Relaxed crystal structures

ErFeZn2 (P4/nmm), relaxed in r2SCAN:
{"group": "P4/nmm", "origin": 2, "cell": {"a": 3.798, "c": 9.808}, "sites": [["Er", "2c", 0.25, 0.25, 0.2649], ["Fe", "2c", 0.25, 0.25, 0.8318], ["Zn", "2a", 0.75, 0.25, 0], ["Zn", "2c", 0.25, 0.25, 0.5765]]}

ErFeZn2 (R3m), relaxed in r2SCAN:
{"group": "R3m", "cell": {"a": 5.215, "c": 25.299}, "sites": [["Er", "3a", 0, 0, 0], ["Er", "3a", 0, 0, 0.132], ["Er", "3a", 0, 0, 0.8495], ["Zn", "3a", 0, 0, 0.4948], ["Zn", "3a", 0, 0, 0.3321], ["Zn", "3a", 0, 0, 0.6643], ["Fe", "9b", 0.5037, 0.4963, 0.0792], ["Zn", "9b", 0.4985, 0.5015, 0.9141]]}

ErFeZn2 (P-3m1), relaxed in r2SCAN:
{"group": "P-3m1", "cell": {"a": 4.297, "c": 26.039}, "sites": [["Er", "2c", 0, 0, 0.068], ["Er", "2c", 0, 0, 0.2033], ["Er", "2c", 0, 0, 0.3382], ["Zn", "2d", "1/3", "2/3", 1.0004], ["Zn", "2d", "1/3", "2/3", 0.1358], ["Zn", "2d", "1/3", "2/3", 0.2688], ["Zn", "2d", "1/3", "2/3", 0.865], ["Zn", "2d", "1/3", "2/3", 0.7257], ["Zn", "2d", "1/3", "2/3", 0.604], ["Fe", "2d", "1/3", "2/3", 0.4235], ["Fe", "2d", "1/3", "2/3", 0.5118], ["Fe", "2c", 0, 0, 0.4534]]}

ErZn2 (P6/mmm), relaxed in r2SCAN:
{"group": "P6/mmm", "cell": {"a": 4.393, "c": 3.449}, "sites": [["Er", "1a", 0, 0, 0], ["Zn", "2d", "1/3", "2/3", 0.5]]}

ErFeZn2 (P-3m1), relaxed in r2SCAN:
{"group": "P-3m1", "cell": {"a": 4.293, "c": 78.179}, "sites": [["Er", "2c", 0, 0, 0.0226], ["Er", "2c", 0, 0, 0.0678], ["Er", "2c", 0, 0, 0.113], ["Er", "2c", 0, 0, 0.1582], ["Er", "2c", 0, 0, 0.2034], ["Er", "2c", 0, 0, 0.2486], ["Er", "2c", 0, 0, 0.2938], ["Er", "2c", 0, 0, 0.339], ["Er", "2c", 0, 0, 0.384], ["Zn", "2d", "1/3", "2/3", -0.0001], ["Zn", "2d", "1/3", "2/3", 0.0453], ["Zn", "2d", "1/3", "2/3", 0.0903], ["Zn", "2d", "1/3", "2/3", 0.1356], ["Zn", "2d", "1/3", "2/3", 0.181], ["Zn", "2d", "1/3", "2/3", 0.2257], ["Zn", "2d", "1/3", "2/3", 0.2712], ["Zn", "2d", "1/3", "2/3", 0.3169], ["Zn", "2d", "1/3", "2/3", 0.3605], ["Zn", "2d", "1/3", "2/3", 0.9549], ["Zn", "2d", "1/3", "2/3", 0.9095], ["Zn", "2d", "1/3", "2/3", 0.8644], ["Zn", "2d", "1/3", "2/3", 0.8195], ["Zn", "2d", "1/3", "2/3", 0.7737], ["Zn", "2d", "1/3", "2/3", 0.7288], ["Zn", "2d", "1/3", "2/3", 0.6842], ["Zn", "2d", "1/3", "2/3", 0.637], ["Zn", "2d", "1/3", "2/3", 0.5968], ["Fe", "2d", "1/3", "2/3", 0.413], ["Fe", "2d", "1/3", "2/3", 0.4434], ["Fe", "2d", "1/3", "2/3", 0.4743], ["Fe", "2d", "1/3", "2/3", 0.5661], ["Fe", "2d", "1/3", "2/3", 0.536], ["Fe", "2d", "1/3", "2/3", 0.5051], ["Fe", "2c", 0, 0, 0.4223], ["Fe", "2c", 0, 0, 0.4534], ["Fe", "2c", 0, 0, 0.4846]]}

ErFeZn2 (P-1), relaxed in r2SCAN:
{"group": "P-1", "cell": {"a": 5.534, "b": 5.55, "c": 45.182, "alpha": 90.4, "beta": 90.83, "gamma": 85.4}, "sites": [["Er", "2i", 0.1542, 0.207, 0.0206], ["Er", "2i", 0.571, 0.5128, 0.0617], ["Er", "2i", 0.8792, 0.9266, 0.1029], ["Er", "2i", 0.2953, 0.2322, 0.1441], ["Er", "2i", 0.6032, 0.6461, 0.1854], ["Er", "2i", 0.0201, 0.9523, 0.2264], ["Er", "2i", 0.329, 0.3669, 0.2672], ["Er", "2i", 0.7498, 0.6689, 0.3083], ["Er", "2i", 0.0491, 0.0793, 0.3523], ["Er", "2i", 0.4474, 0.3844, 0.3928], ["Zn", "2i", 0.3636, 0.6952, 0.0035], ["Zn", "2i", 0.6673, 0.9966, 0.0377], ["Zn", "2i", 0.0886, 0.415, 0.0858], ["Zn", "2i", 0.3921, 0.7161, 0.1201], ["Zn", "2i", 0.8129, 0.1343, 0.168], ["Zn", "2i", 0.1164, 0.4358, 0.2023], ["Zn", "2i", 0.5381, 0.8556, 0.2505], ["Zn", "2i", 0.8431, 0.1546, 0.285], ["Zn", "2i", 0.2671, 0.5709, 0.3325], ["Zn", "2i", 0.5646, 0.8717, 0.3652], ["Zn", "2i", 0.0579, 0.7232, 0.0446], ["Zn", "2i", 0.3614, 0.0246, 0.0789], ["Zn", "2i", 0.7825, 0.443, 0.127], ["Zn", "2i", 0.0858, 0.7443, 0.1612], ["Zn", "2i", 0.5076, 0.1622, 0.2091], ["Zn", "2i", 0.8112, 0.4636, 0.2436], ["Zn", "2i", 0.2325, 0.8837, 0.2918], ["Zn", "2i", 0.5322, 0.1845, 0.3254], ["Zn", "2i", 0.9481, 0.5887, 0.372], ["Zn", "2i", 0.3304, 0.8906, 0.4113], ["Fe", "2i", 0.9026, 0.3392, 0.4165], ["Fe", "2i", 0.841, 0.8831, 0.4146], ["Fe", "2i", 0.6143, 0.6239, 0.4478], ["Fe", "2i", 0.1263, 0.1157, 0.4511], ["Fe", "2i", 0.6108, 0.1344, 0.4495], ["Fe", "2i", 0.1277, 0.6141, 0.4471], ["Fe", "2i", 0.3701, 0.3801, 0.4836], ["Fe", "2i", 0.8741, 0.8705, 0.4828], ["Fe", "2i", 0.8753, 0.3762, 0.4824], ["Fe", "2i", 0.3739, 0.8703, 0.484]]}

ErFeZn2 (C2/m), relaxed in r2SCAN:
{"group": "C2/m", "cell": {"a": 7.743, "b": 4.268, "c": 84.578, "beta": 90.88}, "sites": [["Er", "4i", 0.0047, 0, 0.0206], ["Er", "4i", 0.0103, 0, 0.0618], ["Er", "4i", 0.0161, 0, 0.103], ["Er", "4i", 0.0257, 0, 0.1442], ["Er", "4i", 0.0309, 0, 0.1854], ["Er", "4i", 0.0365, 0, 0.2266], ["Er", "4i", 0.0466, 0, 0.2678], ["Er", "4i", 0.0511, 0, 0.3091], ["Er", "4i", 0.0558, 0, 0.3502], ["Er", "4i", 0.069, 0, 0.3912], ["Zn", "4i", 0.3339, 0, 0.0004], ["Zn", "4i", 0.3415, 0, 0.041], ["Zn", "4i", 0.3467, 0, 0.0822], ["Zn", "4i", 0.3548, 0, 0.1241], ["Zn", "4i", 0.3623, 0, 0.1646], ["Zn", "4i", 0.3671, 0, 0.2057], ["Zn", "4i", 0.3755, 0, 0.2479], ["Zn", "4i", 0.383, 0, 0.2881], ["Zn", "4i", 0.3863, 0, 0.3291], ["Zn", "4i", 0.397, 0, 0.3723], ["Zn", "4i", 0.6741, 0, 0.0414], ["Zn", "4i", 0.6793, 0, 0.0826], ["Zn", "4i", 0.6871, 0, 0.1231], ["Zn", "4i", 0.6949, 0, 0.1651], ["Zn", "4i", 0.6998, 0, 0.2063], ["Zn", "4i", 0.7078, 0, 0.2467], ["Zn", "4i", 0.7154, 0, 0.2887], ["Zn", "4i", 0.7195, 0, 0.3301], ["Zn", "4i", 0.7291, 0, 0.3697], ["Zn", "4i", 0.4001, 0, 0.4084], ["Fe", "4i", 0.715, 0, 0.4179], ["Fe", "4i", 0.0218, 0, 0.4258], ["Fe", "4i", 0.3141, 0, 0.4357], ["Fe", "4i", 0.6101, 0, 0.4442], ["Fe", "4i", 0.9035, 0, 0.4525], ["Fe", "4i", 0.1927, 0, 0.4615], ["Fe", "4i", 0.4835, 0, 0.47], ["Fe", "4i", 0.7748, 0, 0.4783], ["Fe", "4i", 0.0645, 0, 0.4872], ["Fe", "4i", 0.3547, 0, 0.4957]]}

ErFeZn2 (P-1), relaxed in r2SCAN:
{"group": "P-1", "cell": {"a": 4.446, "b": 4.448, "c": 82.528, "alpha": 91.31, "beta": 90.2, "gamma": 58.81}, "sites": [["Er", "2i", -0.0047, 0.0108, 0.0208], ["Er", "2i", -0.0134, 0.0333, 0.0624], ["Er", "2i", -0.022, 0.056, 0.1039], ["Er", "2i", -0.0314, 0.0777, 0.1455], ["Er", "2i", -0.0405, 0.0999, 0.1871], ["Er", "2i", -0.0489, 0.1229, 0.2286], ["Er", "2i", -0.0582, 0.1449, 0.2702], ["Er", "2i", -0.0677, 0.1666, 0.3118], ["Er", "2i", -0.0758, 0.1899, 0.3533], ["Er", "2i", -0.0839, 0.2108, 0.3948], ["Zn", "2i", 0.3334, 0.3332, -0.0002], ["Zn", "2i", 0.3242, 0.3553, 0.0416], ["Zn", "2i", 0.3156, 0.3781, 0.0833], ["Zn", "2i", 0.3067, 0.4001, 0.1245], ["Zn", "2i", 0.2973, 0.422, 0.1663], ["Zn", "2i", 0.2886, 0.4448, 0.208], ["Zn", "2i", 0.2799, 0.4672, 0.2493], ["Zn", "2i", 0.2703, 0.4889, 0.2909], ["Zn", "2i", 0.2616, 0.5115, 0.3325], ["Zn", "2i", 0.2537, 0.5346, 0.375], ["Zn", "2i", 0.6575, 0.6886, 0.0415], ["Zn", "2i", 0.649, 0.7112, 0.083], ["Zn", "2i", 0.6399, 0.7336, 0.1249], ["Zn", "2i", 0.6306, 0.7554, 0.1664], ["Zn", "2i", 0.622, 0.7779, 0.2076], ["Zn", "2i", 0.6132, 0.8007, 0.2495], ["Zn", "2i", 0.6035, 0.8226, 0.2913], ["Zn", "2i", 0.595, 0.8445, 0.3318], ["Zn", "2i", 0.5871, 0.8678, 0.375], ["Zn", "2i", 0.5795, 0.8862, 0.4109], ["Fe", "2i", 0.2495, 0.5553, 0.4129], ["Fe", "2i", 0.2212, 0.2513, 0.4358], ["Fe", "2i", 0.5629, 0.5856, 0.4361], ["Fe", "2i", 0.891, -0.0732, 0.4356], ["Fe", "2i", 0.0784, 0.0753, 0.4615], ["Fe", "2i", 0.4103, 0.4097, 0.4616], ["Fe", "2i", 0.7459, 0.7425, 0.4615], ["Fe", "2i", 0.2489, 0.2467, 0.4872], ["Fe", "2i", 0.5827, 0.5799, 0.4872], ["Fe", "2i", 0.9157, 0.9135, 0.4872]]}

ErFeZn2 (P1), relaxed in r2SCAN:
{"group": "P1", "cell": {"a": 4.435, "b": 4.445, "c": 82.953, "alpha": 90.99, "beta": 90.56, "gamma": 58.65}, "sites": [["Er", "1a", -0.0047, 0.0108, 0.0208], ["Er", "1a", -0.0038, 0.0235, 0.0624], ["Er", "1a", -0.0029, 0.0363, 0.104], ["Er", "1a", -0.002, 0.049, 0.1455], ["Er", "1a", -0.001, 0.0618, 0.1871], ["Er", "1a", -0.0001, 0.0747, 0.2287], ["Er", "1a", 0.0008, 0.0876, 0.2703], ["Er", "1a", 0.0019, 0.1003, 0.3119], ["Er", "1a", 0.0028, 0.1135, 0.3535], ["Er", "1a", 0.0032, 0.1267, 0.3946], ["Er", "1a", -0.0056, -0.0019, 0.9792], ["Er", "1a", -0.0065, -0.0146, 0.9376], ["Er", "1a", -0.0074, -0.0274, 0.896], ["Er", "1a", -0.0083, -0.0401, 0.8545], ["Er", "1a", -0.0092, -0.0529, 0.8129], ["Er", "1a", -0.0101, -0.0658, 0.7713], ["Er", "1a", -0.0111, -0.0785, 0.7297], ["Er", "1a", -0.012, -0.0913, 0.6881], ["Er", "1a", -0.0129, -0.1043, 0.6467], ["Er", "1a", -0.0139, -0.1171, 0.6043], ["Zn", "1a", 0.3285, 0.3377, 0], ["Zn", "1a", 0.3294, 0.3504, 0.0416], ["Zn", "1a", 0.3303, 0.3631, 0.0832], ["Zn", "1a", 0.3312, 0.3759, 0.1247], ["Zn", "1a", 0.3321, 0.3886, 0.1664], ["Zn", "1a", 0.3331, 0.4014, 0.2079], ["Zn", "1a", 0.334, 0.4144, 0.2495], ["Zn", "1a", 0.3349, 0.4272, 0.2912], ["Zn", "1a", 0.3359, 0.4398, 0.3324], ["Zn", "1a", 0.3364, 0.4534, 0.3749], ["Zn", "1a", 0.6622, 0.684, 0.0416], ["Zn", "1a", 0.6631, 0.6967, 0.0832], ["Zn", "1a", 0.6639, 0.7095, 0.1247], ["Zn", "1a", 0.6649, 0.7222, 0.1664], ["Zn", "1a", 0.6659, 0.7351, 0.2079], ["Zn", "1a", 0.6667, 0.7479, 0.2495], ["Zn", "1a", 0.6678, 0.7608, 0.2912], ["Zn", "1a", 0.6689, 0.7737, 0.3324], ["Zn", "1a", 0.6696, 0.7872, 0.3749], ["Zn", "1a", 0.6666, 0.7969, 0.412], ["Zn", "1a", 0.3395, 0.4686, 0.412], ["Zn", "1a", 0.6612, 0.6712, 0], ["Zn", "1a", 0.6604, 0.6586, 0.9584], ["Zn", "1a", 0.6595, 0.6458, 0.9168], ["Zn", "1a", 0.6585, 0.6331, 0.8753], ["Zn", "1a", 0.6577, 0.6203, 0.8337], ["Zn", "1a", 0.6568, 0.6076, 0.7921], ["Zn", "1a", 0.6558, 0.5947, 0.7506], ["Zn", "1a", 0.6549, 0.5818, 0.7087], ["Zn", "1a", 0.6541, 0.5693, 0.6679], ["Zn", "1a", 0.6528, 0.5556, 0.6247], ["Zn", "1a", 0.3276, 0.325, 0.9584], ["Zn", "1a", 0.3267, 0.3122, 0.9168], ["Zn", "1a", 0.3258, 0.2995, 0.8753], ["Zn", "1a", 0.3249, 0.2867, 0.8336], ["Zn", "1a", 0.324, 0.2739, 0.7921], ["Zn", "1a", 0.3231, 0.2611, 0.7506], ["Zn", "1a", 0.3221, 0.2482, 0.7087], ["Zn", "1a", 0.3212, 0.2354, 0.6679], ["Zn", "1a", 0.3203, 0.2225, 0.6248], ["Fe", "1a", 0.321, 0.2138, 0.5888], ["Fe", "1a", 0.6501, 0.5427, 0.5888], ["Fe", "1a", 0.2883, 0.188, 0.4372], ["Fe", "1a", 0.6249, 0.521, 0.4378], ["Fe", "1a", 0.9577, 0.8578, 0.4372], ["Fe", "1a", 0.1376, 0.0169, 0.4628], ["Fe", "1a", 0.4704, 0.3499, 0.4629], ["Fe", "1a", 0.8047, 0.6843, 0.4628], ["Fe", "1a", 0.3106, 0.1852, 0.4883], ["Fe", "1a", 0.6445, 0.5186, 0.4883], ["Fe", "1a", 0.9778, 0.8524, 0.4883], ["Fe", "1a", 0.8205, 0.707, 0.5653], ["Fe", "1a", 0.4843, 0.3705, 0.564], ["Fe", "1a", 0.1482, 0.0345, 0.5653], ["Fe", "1a", 0.9833, 0.8633, 0.5396], ["Fe", "1a", 0.6513, 0.5313, 0.5392], ["Fe", "1a", 0.3151, 0.195, 0.5392], ["Fe", "1a", 0.8153, 0.6908, 0.5138], ["Fe", "1a", 0.4812, 0.3567, 0.5138], ["Fe", "1a", 0.1476, 0.0227, 0.5139]]}

ErFeZn2 (Cmm2), relaxed in r2SCAN:
{"group": "Cmm2", "cell": {"a": 7.731, "b": 4.344, "c": 74.941}, "sites": [["Er", "2a", 0, 0, 0], ["Er", "2a", 0, 0, 0.0469], ["Er", "2a", 0, 0, 0.0927], ["Er", "2a", 0, 0, 0.1387], ["Er", "2a", 0, 0, 0.1847], ["Er", "2a", 0, 0, 0.2307], ["Er", "2a", 0, 0, 0.2768], ["Er", "2a", 0, 0, 0.3228], ["Er", "2a", 0, 0, 0.3688], ["Er", "2a", 0, 0, 0.4148], ["Er", "2a", 0, 0, 0.4609], ["Er", "2a", 0, 0, 0.5069], ["Er", "2a", 0, 0, 0.5529], ["Er", "2a", 0, 0, 0.5989], ["Er", "2a", 0, 0, 0.6449], ["Er", "2a", 0, 0, 0.6908], ["Er", "2a", 0, 0, 0.7368], ["Er", "2a", 0, 0, 0.7825], ["Zn", "4d", 0.3337, 0, 0.0227], ["Zn", "4d", 0.3332, 0, 0.0703], ["Zn", "4d", 0.3333, 0, 0.1155], ["Zn", "4d", 0.3334, 0, 0.1618], ["Zn", "4d", 0.3333, 0, 0.2077], ["Zn", "4d", 0.3334, 0, 0.2538], ["Zn", "4d", 0.3333, 0, 0.2998], ["Zn", "4d", 0.3333, 0, 0.3458], ["Zn", "4d", 0.3333, 0, 0.3918], ["Zn", "4d", 0.3334, 0, 0.4379], ["Zn", "4d", 0.3333, 0, 0.4839], ["Zn", "4d", 0.3333, 0, 0.5299], ["Zn", "4d", 0.3334, 0, 0.5759], ["Zn", "4d", 0.3333, 0, 0.6219], ["Zn", "4d", 0.3334, 0, 0.6677], ["Zn", "4d", 0.3333, 0, 0.7143], ["Zn", "4d", 0.3333, 0, 0.7588], ["Zn", "4d", 0.3326, 0, 0.8104], ["Fe", "2a", 0, 0, 0.819], ["Fe", "4d", 0.1731, 0, 0.844], ["Fe", "2b", 0, 0.5, 0.8426], ["Fe", "2a", 0, 0, 0.8718], ["Fe", "4d", 0.335, 0, 0.8717], ["Fe", "4d", 0.1663, 0, 0.8999], ["Fe", "2b", 0, 0.5, 0.9], ["Fe", "2a", 0, 0, 0.9284], ["Fe", "4d", 0.3318, 0, 0.928], ["Fe", "4d", 0.1638, 0, 0.9568], ["Fe", "2b", 0, 0.5, 0.9554], ["Fe", "4d", 0.3356, 0, 0.9828]]}

ErFeZn2 (C2), relaxed in r2SCAN:
{"group": "C2", "cell": {"a": 8.643, "b": 5.037, "c": 27.579, "beta": 90.12}, "sites": [["Er", "2a", 0, 0, 0], ["Er", "4c", 0.0024, 0.991, 0.4416], ["Er", "4c", 0.1623, 0.8216, 0.6758], ["Er", "4c", 0.1605, 0.8259, 0.7927], ["Er", "4c", 0.1651, 0.4992, 0.9166], ["Fe", "2b", 0, 0.488, 0.5], ["Fe", "4c", 0.0899, 0.074, 0.2661], ["Fe", "4c", 0.0905, 0.5745, 0.2656], ["Fe", "4c", 0.1599, 0.3243, 0.7349], ["Fe", "4c", 0.25, 0.7386, 0.5008], ["Zn", "4c", 0.0036, 0.0019, 0.1119], ["Zn", "4c", 0.0041, 0.327, 0.1869], ["Zn", "4c", 0.0049, 0.326, 0.344], ["Zn", "4c", 0.1625, 0.5012, 0.0227], ["Zn", "4c", 0.1657, 0.4912, 0.4214], ["Zn", "4c", 0.1645, 0.4866, 0.5786], ["Zn", "4c", 0.1705, 0.4992, 0.1134], ["Zn", "4c", 0.1744, 0.8212, 0.3444], ["Zn", "4c", 0.1749, 0.8281, 0.1866]]}
